Relaxed surfaces of Ti8O15 (C2/m)

Miller indices refer to the conventional cell with roughly a = 10.3 Å, b = 3.8 Å, c = 13.6 Å, beta = 103.6°. A slab's termination, or an adsorbate's site, needn't be the most stable one. Unless it was free, the lattice is the bulk crystal's, which may come from another functional.

A (100) slab (45 O and 24 Ti atoms), relaxed in r2SCAN with the first 31 atoms held:
69
Lattice="3.7659 0 0 0 13.9969 0 0 0 29.3496" pbc="T T F"
O 1.883 8.712 11.752
Ti 1.883 10.683 11.77
O 1.883 4.915 12.238
O 0 10.718 12.224
Ti 1.883 6.882 12.356
O 0 6.89 12.742
O 1.883 1.113 12.798
Ti 1.883 3.103 12.831
O 0 3.097 13.219
Ti 1.883 13.284 13.254
O 0 13.055 13.65
O 1.883 11.209 13.891
O 1.883 7.169 14.322
Ti 0 10.98 14.287
Ti 0 7.164 14.71
O 0 9.154 14.743
O 1.883 3.377 14.8
Ti 0 3.384 15.185
O 0 5.351 15.303
O 1.883 13.546 15.317
O 0 1.554 15.789
Ti 0 13.58 15.771
O 0 11.51 16.214
O 0 7.469 16.64
Ti 0 9.44 16.658
O 0 3.672 17.125
O 1.883 9.474 17.112
Ti 0 5.639 17.243
O 1.883 5.646 17.629
Ti 0 1.859 17.718
O 0 13.866 17.686
O 0 5.741 7.195
O 1.883 7.993 7.615
O 0 2.244 7.707
Ti 0 7.48 7.658
Ti 0 4.107 8.098
O 1.883 4.153 8.384
Ti 0 0.673 8.579
O 1.883 0.283 8.672
O 0 12.553 8.887
O 0 8.308 9.372
Ti 1.883 12.325 9.472
Ti 1.883 8.458 9.846
O 1.883 10.434 9.819
O 0 4.576 9.916
Ti 1.883 4.642 10.348
O 0 0.94 10.44
O 1.883 6.584 10.385
Ti 1.883 0.826 10.921
O 1.883 2.799 10.916
O 1.883 12.784 11.341
O 1.883 1.777 18.114
Ti 0 12.053 18.075
O 1.883 11.939 18.496
O 0 10.031 18.722
Ti 1.883 9.76 19.206
O 0 5.591 19.271
O 0 1.867 19.679
Ti 1.883 5.364 19.769
O 1.883 8.095 19.811
Ti 1.883 1.87 20.033
O 0 12.555 20.036
O 1.883 3.684 20.365
Ti 1.883 12.522 20.389
O 1.883 10.692 20.81
O 1.883 0.28 20.986
O 1.883 6.121 21.454
Ti 1.883 7.872 21.652
O 0 8.185 22.063

A (100) slab (45 O and 24 Ti atoms), relaxed in r2SCAN with the first 26 atoms held:
69
Lattice="3.7659 0 0 0 13.9969 0 0 0 28.9371" pbc="T T F"
Ti 1.883 0.827 11.794
O 1.883 2.798 11.812
O 1.883 12.753 12.238
O 1.883 8.712 12.663
Ti 1.883 10.683 12.681
O 1.883 4.915 13.148
O 0 10.718 13.135
Ti 1.883 6.882 13.266
O 1.883 1.113 13.709
Ti 1.883 3.103 13.741
O 0 6.89 13.652
O 0 3.097 14.13
Ti 1.883 13.284 14.164
O 0 13.055 14.56
O 1.883 11.209 14.802
O 1.883 7.169 15.233
Ti 0 10.98 15.198
Ti 0 7.164 15.621
O 1.883 3.377 15.71
O 0 9.154 15.654
Ti 0 3.384 16.096
O 0 5.351 16.214
O 1.883 13.546 16.227
O 0 1.554 16.7
Ti 0 13.58 16.681
O 0 11.51 17.125
O 0 9.725 7.643
O 0 13.467 7.682
O 0 6.067 8.096
Ti 0 11.708 8.124
Ti 0 8.119 8.413
O 1.883 11.609 8.42
O 0 2.399 8.602
O 1.883 7.996 8.793
Ti 0 4.479 8.876
Ti 0 0.738 9.124
O 1.883 4.329 9.251
O 1.883 0.291 9.663
O 0 12.245 9.986
O 0 8.462 10.302
Ti 1.883 12.243 10.358
Ti 1.883 8.407 10.725
O 0 4.698 10.786
O 1.883 10.384 10.818
Ti 1.883 4.623 11.2
O 0 0.794 11.284
O 1.883 6.602 11.335
Ti 0 9.472 17.537
O 0 7.463 17.566
O 0 3.674 18.019
O 1.883 9.41 18.044
Ti 0 5.634 18.12
Ti 0 1.852 18.596
O 1.883 5.594 18.568
O 0 13.864 18.606
O 1.883 1.886 19.031
Ti 0 11.985 19.11
O 1.883 11.808 19.558
O 0 9.928 19.829
Ti 1.883 9.393 19.937
O 0 5.926 20.114
Ti 1.883 5.871 20.432
O 0 2.422 20.518
O 1.883 7.826 20.723
Ti 1.883 2.466 20.861
Ti 1.883 13.13 21.133
O 0 12.634 21.162
O 1.883 4.29 21.34
O 1.883 0.837 21.749
